Relaxed structures from a DFT study of gaseous InO2; name: indium dioxide

They can include metastable forms and fragments. An ion may have rearranged or come apart. Learned potentials proposed many of the starting structures.

The neutral form of InO2 (1 In and 2 O atoms, doublet), relaxed in ωB97X-D3(BJ):
3
pbc="F F F"
In 0.045 -0.005 0.016
O 1.739 -0.197 0.644
O -1.783 0.203 -0.661

The cation of InO2 (1 In and 2 O atoms, charge +1, singlet), relaxed in ωB97X-D3(BJ):
3
pbc="F F F"
In 0 0 0
O 1.794 -0.235 0.671
O -1.794 0.235 -0.671

The anion of InO2 (1 In and 2 O atoms, charge -1, singlet), relaxed in ωB97X-D3(BJ):
3
pbc="F F F"
In 0 0 0
O 1.722 -0.211 0.682
O -1.722 0.211 -0.682
